Relaxed structures from a DFT study of these cases:
- an N dangling bond (backed by two Si) with added F near the interface of Si4O5N2 on Si(001)
- an N dangling bond (backed by two Si) near the interface of Si4O5N2 on Si(001)

They can include metastable forms and reference structures, such as a clean host or a free molecule. Learned potentials proposed many of the starting structures, and made any amorphous part.

A periodic cell (FH5N22O54Si154), relaxed in r2SCAN:
236
Lattice="11.5491 0 0 0 11.5491 0 -0.5436 -0.5228 28.8671" pbc="T T T"
O 10.914 7.296 0.162
O 0.393 11.347 0.299
O 3.303 11.321 0.322
Si 10.299 11.413 0.502
Si 2.206 3.547 0.647
Si 9.298 3.841 0.587
O 5.156 6.02 0.594
Si 4.946 11.249 0.625
Si 4.575 7.529 0.654
Si 5.211 3.283 0.826
Si 9.469 7.444 1.004
Si 2.275 7.582 1.013
Si 1.845 11.347 1.118
Si 9.558 1.783 1.816
O 5.558 8.07 1.836
Si 5.473 5.234 2.042
Si 1.79 5.517 2.014
Si 9.549 9.576 1.961
Si 5.487 1.454 2.133
Si 1.837 1.823 2.23
Si 9.369 5.517 2.238
Si 5.533 9.661 2.287
Si 1.816 9.418 2.375
Si 7.582 1.717 3.267
Si 11.353 1.857 3.411
Si 7.384 5.608 3.427
Si 11.401 5.555 3.425
Si 7.613 9.651 3.392
Si 3.644 5.556 3.502
Si 11.336 9.451 3.512
Si 3.697 1.722 3.627
Si 3.685 9.562 3.737
Si 7.493 3.647 4.737
Si 7.492 7.612 4.71
Si 7.58 -0.068 4.821
Si 11.352 7.495 4.811
Si 11.361 11.445 4.781
Si 3.695 3.683 4.913
Si 11.376 3.701 4.859
Si 3.693 7.509 4.872
Si 3.638 11.445 5.048
Si 9.404 7.531 6.137
Si 9.475 -0.107 6.192
Si 1.742 3.681 6.236
Si 5.639 3.671 6.216
Si 9.411 3.699 6.163
Si 1.731 7.532 6.186
Si 5.633 7.555 6.186
Si 5.653 11.425 6.221
Si 1.664 11.434 6.252
Si 9.415 5.628 7.54
Si 1.704 9.474 7.534
Si 9.441 9.478 7.509
Si 1.719 1.78 7.612
Si 5.621 1.766 7.594
Si 9.451 1.792 7.571
Si 1.741 5.627 7.577
Si 5.643 5.625 7.552
Si 5.611 9.481 7.553
Si 3.675 1.754 8.921
Si 7.532 1.76 8.943
Si 3.693 5.633 8.916
Si 7.529 5.63 8.949
Si 11.35 5.632 8.925
Si 3.643 9.497 8.871
Si 7.534 9.49 8.908
Si 11.353 9.486 8.903
Si 11.361 1.78 8.959
Si -0.179 -0.16 10.312
Si 3.654 -0.167 10.284
Si 7.519 -0.159 10.319
Si -0.179 3.697 10.295
Si 3.68 3.678 10.261
Si 7.517 3.683 10.276
Si -0.178 7.588 10.271
Si 3.655 7.598 10.253
Si 7.527 7.584 10.278
Si 9.432 3.647 11.618
Si 1.766 3.661 11.636
Si 5.593 3.688 11.63
Si 9.458 7.609 11.628
Si 5.579 7.664 11.607
Si 1.758 -0.169 11.687
Si 5.56 -0.158 11.662
Si 9.451 -0.153 11.682
Si 1.742 7.562 11.654
Si 9.476 5.617 12.842
Si 5.533 5.7 12.846
Si 5.558 1.76 13.017
Si 1.75 5.591 12.962
Si 1.741 1.758 13.06
Si 9.438 1.763 13.056
Si 1.798 9.465 13.08
Si 5.61 9.526 13.111
Si 9.444 9.496 13.075
Si 7.511 5.779 14.042
Si -0.219 5.442 14.249
Si 3.69 5.679 14.307
Si -0.19 1.711 14.441
Si 7.475 1.728 14.383
Si 3.669 1.813 14.437
Si -0.158 9.423 14.4
Si 3.708 9.462 14.528
Si 7.551 9.628 14.515
Si 7.323 3.863 15.286
Si -0.131 7.367 15.529
Si 7.522 7.553 15.592
Si 3.607 3.812 15.741
Si -0.191 -0.235 15.812
Si 3.729 -0.1 15.819
Si -0.271 3.616 15.835
Si 3.726 7.477 15.875
Si 7.616 -0.012 16.059
Si 9.061 3.863 16.749
Si 5.616 4.448 16.799
Si 9.48 7.089 16.776
Si 5.772 6.802 16.949
Si 1.677 6.883 16.933
Si 1.74 0.171 17.029
H 1.723 1.669 17.038
Si 1.699 4.371 17.06
Si 5.574 -0.042 17.314
N 9.28 5.433 17.412
Si 9.675 -0.035 17.482
O 8.296 2.763 17.779
O 1.36 7.848 18.234
O 5.357 10.11 18.215
O 6.034 3.956 18.346
N 5.643 1.344 18.43
N 9.765 7.639 18.416
O 10.236 1.124 18.535
O 1.988 3.688 18.531
O 6.273 6.976 18.509
O 9.466 10.239 18.468
Si 6.893 2.6 18.607
Si 9.695 6.01 18.947
Si 1.836 -0.054 19.367
Si 9.379 8.939 19.427
O 11.124 5.449 19.46
N 3.552 -0.105 19.618
O 3.406 8.667 19.565
Si 4.42 9.938 19.557
Si 1.797 8.375 19.694
Si 4.531 1.319 19.794
Si 7.128 7.061 19.887
Si 10.861 1.327 20.04
N 1.039 1.487 19.953
Si 1.921 3.039 20.022
N 7.791 8.663 20.017
O 7.395 2.319 20.11
N 8.476 5.922 20.122
N 1.177 9.991 20.065
N 3.482 2.528 20.565
O 1.347 7.105 20.685
O 7.55 -0.304 20.805
Si 0.447 5.696 20.817
O 10.361 9.029 20.772
O 5.403 9.7 20.819
O 10.591 -0.003 20.91
O 10.137 2.503 20.899
O 1.325 4.299 20.938
H 6.138 6.831 20.939
Si 7.008 9.743 21.072
Si 7.036 1.183 21.234
Si -0.114 10.2 21.188
N 5.357 1.153 21.345
Si 9.006 5.641 21.726
N 10.743 5.872 22.027
H 2.88 0.549 22.094
Si 3.873 1.626 22.076
O 8.615 4.157 22.229
Si 9.24 2.67 22.266
O 7.981 1.652 22.456
O 8.104 6.696 22.562
O 7.316 9.272 22.607
O 0.522 10.393 22.682
Si 7.231 7.818 23.32
O 5.645 7.427 23.37
O 3.973 2.049 23.648
O 10.142 2.439 23.572
Si 10.944 6.197 23.7
F 0.895 4.134 23.875
O 10.835 7.773 24.061
Si 1 10.921 24.168
H 7.073 4.389 24.324
N 0.909 5.528 24.3
O 3.235 8.11 24.331
O 2.512 -0.049 24.367
O 9.661 5.546 24.46
O 0.052 0.58 24.653
Si 4.708 7.514 24.687
Si 3.585 1.053 24.913
N 7.842 7.751 24.922
Si 10.466 1.682 24.953
N 0.88 9.514 25.135
N 7.112 4.955 25.161
Si 8.387 6.087 25.318
O 4.907 0.269 25.429
O 4.599 6.03 25.374
Si 10.914 8.773 25.351
O 9.786 9.92 25.433
Si 2.203 8.533 25.529
O 9.19 0.922 25.602
N 5.38 8.615 25.826
O 10.938 2.798 26.009
Si 1.363 5.561 26.005
Si 7.061 8.829 26.038
N 7.267 10.55 26.026
O 3.033 1.964 26.132
Si 5.735 5.146 26.161
O 1.783 7.101 26.174
Si 8.893 11.019 26.245
O 2.491 4.49 26.419
Si 5.928 -0.083 26.656
O 10.876 7.912 26.713
O 2.963 9.382 26.66
N 5.106 3.673 26.792
N 8.873 6.146 26.944
Si 3.413 3.289 27.017
N 0.015 5.253 27.027
Si 4.458 9.098 27.177
O 6.488 1.294 27.304
Si -0.394 3.615 27.373
O 6.296 6.032 27.413
Si 10.458 6.51 27.426
O 7.461 8.377 27.554
O 9.222 11.01 27.837
Si 6.093 2.755 27.924
Si 7.629 6.79 27.948
N 5.102 10.534 27.886
O 0.746 2.817 28.182
O 4.371 7.879 28.218
O 9.93 3.626 28.395
O 7.461 3.439 28.453
H 1.218 7.31 28.523
N 3.205 2.984 28.732

A periodic cell (FH5N22O54Si154), relaxed in r2SCAN:
236
Lattice="11.5491 0 0 0 11.5491 0 -0.5436 -0.5228 28.8671" pbc="T T T"
O 10.912 7.303 0.143
O 3.306 11.325 0.329
O 0.396 11.35 0.299
Si 10.302 11.42 0.501
Si 9.301 3.842 0.574
O 5.146 6.022 0.591
Si 4.948 11.252 0.63
Si 2.202 3.551 0.659
Si 4.57 7.533 0.652
Si 5.205 3.279 0.832
Si 9.475 7.449 1.002
Si 2.272 7.582 1.016
Si 1.846 11.349 1.121
Si 9.561 1.788 1.815
O 5.556 8.069 1.835
Si 5.473 5.236 2.037
Si 1.795 5.52 2.023
Si 9.555 9.58 1.961
Si 5.49 1.454 2.141
Si 1.836 1.823 2.236
Si 9.384 5.518 2.228
Si 5.535 9.66 2.287
Si 1.817 9.419 2.377
Si 7.586 1.717 3.268
Si 11.353 1.856 3.415
Si 7.393 5.604 3.415
Si 11.406 5.555 3.429
Si 7.617 9.649 3.39
Si 3.651 5.557 3.506
Si 11.339 9.452 3.514
Si 3.697 1.721 3.632
Si 3.688 9.562 3.738
Si 7.497 3.648 4.734
Si 7.499 7.607 4.705
Si 7.584 -0.071 4.82
Si 11.355 7.495 4.813
Si 11.362 11.444 4.784
Si 3.698 3.683 4.916
Si 11.378 3.7 4.862
Si 3.697 7.51 4.874
Si 3.64 11.443 5.051
Si 9.407 7.529 6.137
Si 9.477 -0.11 6.194
Si 1.745 3.68 6.238
Si 5.644 3.669 6.215
Si 9.413 3.698 6.164
Si 1.734 7.531 6.187
Si 5.64 7.553 6.184
Si 5.657 11.422 6.221
Si 1.667 11.432 6.254
Si 9.418 5.626 7.541
Si 1.708 9.472 7.536
Si 9.444 9.474 7.511
Si 1.723 1.778 7.613
Si 5.625 1.764 7.593
Si 9.454 1.79 7.571
Si 1.744 5.625 7.578
Si 5.648 5.623 7.552
Si 5.616 9.478 7.552
Si 3.679 1.751 8.921
Si 7.535 1.756 8.944
Si 3.697 5.631 8.915
Si 7.532 5.627 8.949
Si 11.353 5.629 8.926
Si 3.648 9.493 8.871
Si 7.537 9.487 8.909
Si 11.356 9.482 8.904
Si 11.364 1.777 8.959
Si -0.176 -0.164 10.312
Si 3.659 -0.171 10.284
Si 7.524 -0.163 10.32
Si -0.176 3.694 10.295
Si 3.684 3.675 10.26
Si 7.521 3.679 10.276
Si -0.175 7.584 10.273
Si 3.66 7.594 10.254
Si 7.531 7.58 10.28
Si 9.435 3.642 11.618
Si 1.77 3.656 11.636
Si 5.597 3.683 11.629
Si 9.462 7.604 11.629
Si 5.583 7.659 11.609
Si 1.763 -0.173 11.687
Si 5.565 -0.163 11.662
Si 9.455 -0.158 11.683
Si 1.747 7.558 11.654
Si 9.479 5.612 12.843
Si 5.537 5.694 12.847
Si 5.563 1.756 13.017
Si 1.754 5.585 12.962
Si 1.746 1.753 13.059
Si 9.442 1.758 13.056
Si 1.803 9.46 13.08
Si 5.615 9.521 13.111
Si 9.448 9.492 13.076
Si 7.515 5.773 14.044
Si -0.215 5.435 14.249
Si 3.693 5.672 14.307
Si -0.185 1.705 14.441
Si 7.479 1.723 14.383
Si 3.674 1.808 14.437
Si -0.153 9.416 14.399
Si 3.712 9.457 14.527
Si 7.555 9.622 14.517
Si 7.328 3.858 15.289
Si -0.127 7.36 15.529
Si 7.527 7.546 15.593
Si 3.611 3.806 15.743
Si -0.185 -0.241 15.81
Si 3.735 -0.104 15.819
Si -0.266 3.609 15.836
Si 3.731 7.471 15.873
Si 7.62 -0.017 16.059
Si 9.066 3.855 16.753
Si 5.62 4.442 16.801
Si 9.486 7.08 16.777
Si 5.775 6.796 16.948
Si 1.682 6.874 16.93
Si 1.747 0.166 17.026
H 1.727 1.664 17.037
Si 1.703 4.364 17.063
Si 5.579 -0.047 17.317
N 9.289 5.425 17.416
Si 9.679 -0.043 17.478
O 8.3 2.756 17.783
O 1.368 7.84 18.229
O 5.362 10.104 18.215
O 6.037 3.949 18.348
N 5.649 1.337 18.436
N 9.77 7.632 18.416
O 10.24 1.115 18.532
O 1.992 3.687 18.537
O 6.272 6.973 18.509
O 9.469 10.232 18.463
Si 6.898 2.595 18.611
Si 9.701 6.005 18.952
Si 1.842 -0.063 19.362
Si 9.383 8.933 19.423
O 11.126 5.444 19.475
N 3.558 -0.113 19.62
O 3.412 8.658 19.566
Si 4.425 9.93 19.557
Si 1.803 8.364 19.691
Si 4.537 1.312 19.799
N 1.043 1.475 19.949
Si 7.128 7.06 19.885
Si 10.866 1.317 20.036
Si 1.92 3.028 20.024
N 7.794 8.661 20.014
O 7.399 2.317 20.116
N 8.474 5.92 20.121
N 1.181 9.981 20.054
N 3.482 2.518 20.57
O 1.353 7.096 20.681
O 7.555 -0.306 20.809
Si 0.451 5.689 20.834
O 10.365 9.021 20.766
O 5.409 9.696 20.819
O 10.598 -0.012 20.91
O 10.142 2.495 20.892
O 1.311 4.276 20.948
H 6.14 6.833 20.94
Si 7.014 9.74 21.072
Si 7.043 1.18 21.241
Si -0.107 10.188 21.18
N 5.363 1.151 21.352
Si 9.004 5.64 21.723
N 10.737 5.878 22.032
H 2.891 0.531 22.096
Si 3.875 1.617 22.08
O 8.624 4.153 22.226
Si 9.252 2.667 22.262
O 7.995 1.648 22.46
O 8.098 6.683 22.573
O 7.322 9.267 22.606
O 0.54 10.373 22.668
Si 7.228 7.816 23.323
F 1.83 5.762 23.431
O 5.641 7.431 23.372
O 10.172 2.445 23.561
O 3.959 2.045 23.652
Si 10.892 6.2 23.712
O 10.741 7.796 24.007
Si 1.008 10.892 24.157
H 7.052 4.389 24.335
O 3.238 8.132 24.336
O 2.512 -0.062 24.378
N 0.762 5.425 24.375
O 9.64 5.537 24.494
O 0.045 0.545 24.63
Si 4.704 7.522 24.69
Si 3.579 1.048 24.919
Si 10.482 1.666 24.935
N 7.827 7.752 24.93
N 0.874 9.477 25.114
N 7.093 4.954 25.172
Si 8.359 6.09 25.331
Si 10.893 8.762 25.314
O 4.908 0.276 25.434
O 4.591 6.038 25.377
O 9.783 9.921 25.442
Si 2.205 8.52 25.543
O 9.197 0.926 25.593
N 5.373 8.624 25.832
O 10.99 2.77 25.988
Si 1.359 5.559 26.018
Si 7.053 8.837 26.045
N 7.267 10.558 26.03
O 3.025 1.963 26.136
Si 5.718 5.151 26.171
O 1.869 7.075 26.211
Si 8.893 11.026 26.245
O 2.489 4.491 26.443
Si 5.929 -0.074 26.661
O 10.889 7.88 26.665
O 2.952 9.401 26.662
N 5.097 3.675 26.802
Si 3.406 3.285 27.028
N -0.016 5.246 26.987
N 8.849 6.152 26.953
Si 4.447 9.111 27.179
O 6.494 1.303 27.307
Si -0.397 3.6 27.349
O 6.28 6.042 27.421
Si 10.44 6.508 27.409
O 7.452 8.386 27.562
O 9.224 11.024 27.838
Si 6.085 2.758 27.932
N 5.1 10.544 27.889
Si 7.611 6.799 27.961
O 0.736 2.836 28.196
O 4.362 7.895 28.224
O 9.901 3.598 28.337
O 7.44 3.454 28.474
H 1.207 7.299 28.527
N 3.198 2.974 28.741

A periodic cell (FH5N22O54Si154), relaxed in HSE06:
236
Lattice="11.5491 0 0 0 11.5491 0 -0.5436 -0.5228 28.8671" pbc="T T T"
O 10.913 7.293 0.14
O 3.301 11.319 0.349
O 0.391 11.351 0.326
Si 10.299 11.418 0.524
Si 9.303 3.83 0.576
O 5.145 6.029 0.613
Si 4.941 11.249 0.638
Si 2.201 3.559 0.668
Si 4.57 7.538 0.677
Si 5.189 3.287 0.837
Si 9.48 7.446 0.998
Si 2.273 7.58 1.045
Si 1.843 11.349 1.139
Si 9.566 1.786 1.833
O 5.555 8.073 1.857
Si 1.802 5.517 2.048
Si 9.559 9.573 1.973
Si 5.484 1.458 2.143
Si 5.469 5.238 2.051
Si 1.841 1.827 2.245
Si 9.389 5.514 2.226
Si 5.534 9.663 2.301
Si 1.816 9.421 2.396
Si 7.584 1.717 3.272
Si 11.358 1.858 3.426
Si 7.398 5.6 3.42
Si 11.406 5.553 3.439
Si 7.62 9.647 3.397
Si 3.654 5.559 3.525
Si 11.338 9.451 3.529
Si 3.7 1.722 3.642
Si 3.689 9.565 3.751
Si 7.5 3.646 4.739
Si 7.501 7.605 4.709
Si 7.586 -0.07 4.824
Si 11.356 7.492 4.822
Si 11.365 11.446 4.792
Si 3.703 3.683 4.927
Si 11.38 3.7 4.872
Si 3.699 7.512 4.886
Si 3.643 11.447 5.062
Si 9.407 7.527 6.142
Si 9.479 -0.109 6.199
Si 1.748 3.68 6.245
Si 5.649 3.669 6.222
Si 9.414 3.696 6.17
Si 1.736 7.53 6.194
Si 5.644 7.553 6.19
Si 5.661 11.422 6.226
Si 1.668 11.432 6.26
Si 9.419 5.625 7.545
Si 1.71 9.472 7.539
Si 9.446 9.475 7.512
Si 1.725 1.778 7.618
Si 5.63 1.763 7.597
Si 9.456 1.789 7.575
Si 1.746 5.625 7.584
Si 5.651 5.624 7.556
Si 5.62 9.479 7.555
Si 3.682 1.75 8.922
Si 7.539 1.755 8.947
Si 3.7 5.631 8.918
Si 11.354 5.629 8.928
Si 3.651 9.494 8.871
Si 7.541 9.488 8.911
Si 11.358 9.483 8.905
Si 11.365 1.777 8.961
Si 7.535 5.628 8.952
Si -0.173 -0.164 10.312
Si 3.661 -0.171 10.284
Si 7.527 -0.163 10.321
Si -0.173 3.694 10.294
Si 3.687 3.675 10.258
Si 7.524 3.679 10.275
Si -0.173 7.586 10.271
Si 3.662 7.595 10.253
Si 7.534 7.581 10.28
Si 9.438 3.643 11.615
Si 1.773 3.658 11.632
Si 5.6 3.681 11.624
Si 9.464 7.607 11.627
Si 5.585 7.661 11.605
Si 1.765 -0.173 11.685
Si 5.568 -0.164 11.66
Si 9.458 -0.157 11.682
Si 1.748 7.56 11.651
Si 9.484 5.614 12.835
Si 5.539 5.693 12.835
Si 5.566 1.756 13.011
Si 1.757 5.587 12.956
Si 1.748 1.755 13.054
Si 9.444 1.76 13.052
Si 1.803 9.46 13.077
Si 5.617 9.521 13.108
Si 9.449 9.493 13.074
Si 7.516 5.774 14.028
Si -0.212 5.438 14.242
Si 3.699 5.671 14.295
Si -0.183 1.71 14.434
Si 7.482 1.723 14.376
Si 3.676 1.809 14.428
Si -0.152 9.418 14.397
Si 3.714 9.455 14.521
Si 7.556 9.624 14.513
Si 7.331 3.861 15.275
Si -0.124 7.36 15.525
Si 7.53 7.54 15.578
Si 3.614 3.807 15.729
Si -0.186 -0.234 15.801
Si 3.732 -0.103 15.808
Si -0.266 3.616 15.825
Si 3.739 7.464 15.859
Si 7.616 -0.013 16.053
Si 9.064 3.86 16.744
Si 5.623 4.444 16.783
Si 9.483 7.073 16.767
Si 5.784 6.794 16.939
Si 1.692 6.868 16.915
Si 1.745 0.183 17.012
H 1.727 1.682 17.003
Si 1.707 4.364 17.047
Si 5.57 -0.04 17.31
N 9.29 5.424 17.415
Si 9.677 -0.038 17.469
O 8.29 2.753 17.759
O 1.395 7.829 18.219
O 5.354 10.115 18.207
O 6.033 3.945 18.327
N 5.639 1.343 18.422
N 9.754 7.636 18.401
O 9.466 10.231 18.442
O 10.234 1.111 18.531
O 1.989 3.689 18.522
O 6.286 6.977 18.495
Si 6.892 2.593 18.593
Si 9.694 6.015 18.948
Si 1.842 -0.055 19.348
Si 9.382 8.94 19.409
O 11.117 5.462 19.475
N 3.555 -0.103 19.607
O 3.418 8.668 19.565
Si 4.423 9.943 19.551
Si 1.813 8.366 19.678
Si 4.531 1.321 19.787
N 1.042 1.481 19.932
Si 7.133 7.074 19.876
Si 10.868 1.312 20.032
Si 1.916 3.035 20.009
N 7.797 8.674 20.009
N 1.188 9.984 20.034
O 7.397 2.311 20.093
N 8.475 5.937 20.123
N 3.474 2.521 20.56
O 1.355 7.103 20.671
O 10.376 9.026 20.74
O 7.551 -0.301 20.827
Si 0.449 5.702 20.826
O 5.41 9.71 20.808
O 10.616 -0.017 20.902
O 10.143 2.477 20.902
O 1.306 4.286 20.926
H 6.138 6.853 20.928
Si 7.01 9.745 21.071
Si 7.035 1.19 21.229
Si -0.093 10.184 21.165
N 5.357 1.165 21.334
Si 9.007 5.652 21.722
N 10.74 5.896 22.03
H 2.891 0.528 22.083
Si 3.87 1.617 22.067
O 8.645 4.158 22.214
Si 9.25 2.666 22.263
O 7.976 1.67 22.449
O 8.087 6.679 22.575
O 7.308 9.257 22.6
O 0.553 10.359 22.654
Si 7.215 7.811 23.32
F 1.828 5.689 23.437
O 5.629 7.431 23.378
O 3.962 2.035 23.64
O 10.147 2.431 23.575
Si 10.892 6.209 23.712
O 10.734 7.8 24.021
Si 1.008 10.883 24.146
H 7.058 4.382 24.347
O 3.234 8.114 24.35
O 2.502 -0.053 24.369
N 0.769 5.439 24.365
O 9.637 5.547 24.487
O 0.03 0.526 24.607
Si 4.704 7.516 24.701
Si 3.579 1.047 24.911
Si 10.478 1.649 24.94
N 7.812 7.753 24.928
N 0.877 9.472 25.11
N 7.097 4.954 25.177
Si 8.357 6.097 25.326
Si 10.896 8.76 25.328
O 4.898 0.265 25.434
O 4.603 6.035 25.387
O 9.779 9.907 25.479
O 9.204 0.91 25.615
Si 2.201 8.507 25.553
N 5.366 8.621 25.843
O 11.006 2.743 25.993
Si 1.351 5.552 26.015
Si 7.045 8.836 26.049
N 7.261 10.556 26.046
O 3.039 1.969 26.127
Si 5.727 5.15 26.181
O 1.862 7.065 26.221
Si 8.89 11.016 26.272
O 2.481 4.484 26.434
Si 5.914 -0.081 26.665
O 10.906 7.872 26.672
O 2.946 9.384 26.672
N 5.098 3.679 26.811
N 8.854 6.163 26.945
Si 3.406 3.288 27.025
N -0.025 5.234 26.979
Si 4.44 9.104 27.192
O 6.466 1.299 27.312
Si -0.405 3.589 27.348
O 6.292 6.034 27.432
Si 10.444 6.502 27.407
O 7.447 8.382 27.561
Si 6.072 2.752 27.942
N 5.087 10.54 27.897
O 9.214 11.019 27.864
Si 7.621 6.801 27.956
O 0.718 2.848 28.224
O 4.358 7.902 28.25
O 9.877 3.579 28.313
O 7.426 3.426 28.506
H 1.209 7.282 28.554
N 3.189 2.983 28.738

A periodic cell (FH6N22O54Si154, net moment 1 μB), relaxed in r2SCAN:
237
Lattice="11.5491 0 0 0 11.5491 0 -0.5436 -0.5228 28.8671" pbc="T T T"
O 10.964 7.345 0.176
O 0.416 11.388 0.318
O 3.326 11.357 0.331
Si 10.321 11.46 0.502
Si 2.217 3.602 0.642
Si 9.341 3.898 0.581
O 5.181 6.061 0.595
Si 4.612 7.577 0.632
Si 4.974 11.29 0.601
Si 5.227 3.322 0.838
Si 9.512 7.492 0.992
Si 2.308 7.622 0.994
Si 1.869 11.385 1.12
Si 9.585 1.831 1.819
O 5.592 8.114 1.823
Si 5.498 5.279 2.041
Si 1.814 5.567 2.021
Si 9.572 9.617 1.965
Si 5.509 1.487 2.138
Si 1.854 1.867 2.231
Si 9.405 5.569 2.237
Si 5.558 9.7 2.279
Si 1.837 9.445 2.372
Si 7.605 1.75 3.265
Si 11.373 1.886 3.415
Si 7.414 5.638 3.421
Si 11.427 5.591 3.43
Si 7.636 9.684 3.392
Si 3.667 5.587 3.502
Si 11.358 9.485 3.511
Si 3.714 1.748 3.624
Si 3.706 9.588 3.73
Si 7.51 3.678 4.736
Si 7.511 7.641 4.709
Si 11.378 -0.078 4.79
Si 7.598 -0.039 4.822
Si 11.371 7.528 4.817
Si 3.711 3.71 4.914
Si 11.392 3.732 4.863
Si 3.712 7.536 4.875
Si 3.653 -0.083 5.049
Si 9.418 7.554 6.138
Si 5.669 -0.105 6.22
Si 9.488 -0.088 6.197
Si 1.758 3.7 6.236
Si 5.654 3.69 6.214
Si 9.426 3.719 6.165
Si 1.748 7.555 6.187
Si 5.652 7.575 6.185
Si 1.68 -0.098 6.255
Si 9.423 5.647 7.541
Si 1.717 9.49 7.54
Si 9.449 9.496 7.515
Si 1.73 1.796 7.613
Si 5.63 1.784 7.594
Si 9.46 1.811 7.574
Si 1.749 5.645 7.576
Si 5.651 5.644 7.552
Si 5.622 9.499 7.553
Si 3.683 1.758 8.92
Si 7.538 1.768 8.946
Si 3.7 5.646 8.912
Si 11.357 5.644 8.924
Si 3.655 9.504 8.873
Si 7.539 9.5 8.914
Si 11.36 9.495 8.905
Si 11.369 1.788 8.959
Si 7.535 5.641 8.95
Si 3.677 3.686 10.249
Si -0.175 -0.154 10.312
Si 3.656 -0.162 10.286
Si 7.519 -0.15 10.324
Si -0.176 3.705 10.29
Si 7.515 3.691 10.278
Si -0.175 7.595 10.272
Si 3.657 7.603 10.255
Si 7.525 7.59 10.283
Si 9.435 3.643 11.615
Si 1.77 3.662 11.631
Si 5.581 3.683 11.625
Si 9.459 7.611 11.629
Si 5.576 7.662 11.617
Si 1.759 -0.173 11.691
Si 5.557 -0.162 11.669
Si 9.453 -0.155 11.682
Si 1.744 7.565 11.658
Si 9.474 5.613 12.835
Si 5.503 5.689 12.844
Si 5.535 1.761 13.018
Si 1.749 5.587 12.956
Si 1.743 1.757 13.05
Si 9.438 1.757 13.054
Si 1.793 9.46 13.09
Si 5.596 9.523 13.12
Si 9.44 9.495 13.076
Si 7.494 5.755 14.021
Si -0.218 5.424 14.246
Si 3.67 5.677 14.329
Si -0.18 1.692 14.437
Si 7.461 1.714 14.368
Si -0.167 9.413 14.413
Si 3.649 1.802 14.457
Si 7.543 9.623 14.516
Si 3.695 9.46 14.551
Si 7.3 3.845 15.271
Si -0.145 7.343 15.526
Si 7.483 7.525 15.555
Si -0.171 -0.239 15.815
Si 3.688 -0.105 15.85
Si -0.271 3.593 15.826
Si 3.58 3.804 15.757
Si 3.696 7.473 15.905
Si 7.595 -0.008 16.047
Si 9.044 3.807 16.74
Si 9.433 7.015 16.724
Si 5.603 4.435 16.798
Si 5.758 6.79 16.957
Si 1.636 6.887 16.986
Si 1.72 0.114 17.126
H 1.701 1.614 17.109
Si 1.673 4.361 17.098
Si 5.548 -0.051 17.328
N 9.273 5.369 17.394
Si 9.666 -0.027 17.454
O 8.263 2.707 17.745
O 5.319 10.095 18.2
O 6.031 3.937 18.331
N 9.683 7.597 18.32
O 1.301 7.849 18.27
O 9.378 10.203 18.33
N 5.622 1.326 18.445
O 10.231 1.096 18.529
O 6.292 6.95 18.497
Si 6.875 2.573 18.611
O 1.941 3.658 18.555
Si 9.686 5.999 18.926
Si 9.388 8.923 19.332
O 11.127 5.467 19.447
Si 1.802 -0.131 19.508
O 3.373 8.651 19.54
Si 4.395 9.911 19.562
N 3.541 -0.126 19.653
Si 1.748 8.388 19.745
Si 4.513 1.297 19.824
Si 7.15 7.068 19.881
N 1.02 1.444 19.993
N 7.801 8.67 19.978
Si 10.842 1.257 20.062
O 7.397 2.322 20.108
Si 1.888 2.993 20.05
N 8.49 5.92 20.121
N 1.159 9.954 20.197
O 10.483 8.936 20.496
N 3.466 2.517 20.581
O 1.378 7.057 20.7
O 7.532 -0.295 20.774
Si 0.441 5.689 20.819
O 5.41 9.675 20.795
O 10.523 -0.067 20.889
O 10.135 2.475 20.884
H 6.154 6.841 20.928
O 1.29 4.261 20.968
Si 7.019 9.741 21.04
Si 7.047 1.185 21.239
N 5.368 1.176 21.363
Si -0.234 10.145 21.422
Si 9.027 5.639 21.73
N 10.758 5.852 22.042
Si 3.895 1.653 22.109
H 2.927 0.564 22.172
O 8.632 4.147 22.215
Si 9.263 2.661 22.26
O 8.002 1.646 22.459
O 8.126 6.697 22.561
O 7.31 9.28 22.579
O 0.916 10.779 22.56
F 10.368 9.723 22.701
Si 7.266 7.836 23.303
O 5.686 7.418 23.369
O 10.202 2.448 23.553
O 4.002 2.144 23.668
Si 10.989 6.102 23.737
H 1.239 4.594 23.788
Si 1.117 11.022 24.132
O 10.883 7.644 24.212
N 0.894 5.39 24.307
O 3.288 8.133 24.296
H 7.125 4.397 24.386
O 9.651 5.488 24.45
O 2.621 0.01 24.487
O 0.145 0.636 24.726
Si 4.753 7.545 24.678
Si 3.665 1.141 24.947
N 7.873 7.786 24.91
Si 10.533 1.715 24.951
N 0.925 9.546 25.018
N 7.15 4.993 25.203
Si 8.433 6.125 25.311
Si 10.975 8.806 25.338
O 5.019 0.402 25.44
O 4.64 6.08 25.409
Si 2.23 8.562 25.467
O 9.83 9.936 25.477
O 9.256 0.965 25.616
N 5.421 8.669 25.806
Si 1.389 5.592 25.946
O 10.985 2.879 25.978
Si 7.105 8.881 26.018
N 7.318 10.603 26.031
O 1.827 7.132 26.131
O 3.093 2.037 26.169
Si 5.78 5.202 26.192
Si 8.95 11.056 26.243
O 2.533 4.556 26.446
O 2.982 9.407 26.62
Si 5.996 -0.021 26.668
N 5.149 3.732 26.833
O 10.971 8.039 26.783
N 8.939 6.244 26.933
Si 3.452 3.364 27.04
N 0.05 5.334 27.012
Si 4.477 9.148 27.14
Si -0.371 3.699 27.343
O 6.556 1.336 27.37
O 6.348 6.088 27.444
Si 10.527 6.614 27.423
O 7.49 8.444 27.548
O 9.244 -0.476 27.851
Si 6.126 2.801 27.95
Si 7.685 6.863 27.933
N 5.119 10.586 27.867
O 0.754 2.897 28.184
O 4.401 7.944 28.21
O 9.94 3.678 28.359
O 7.47 3.509 28.507
H 1.259 7.345 28.501
N 3.223 3.039 28.756
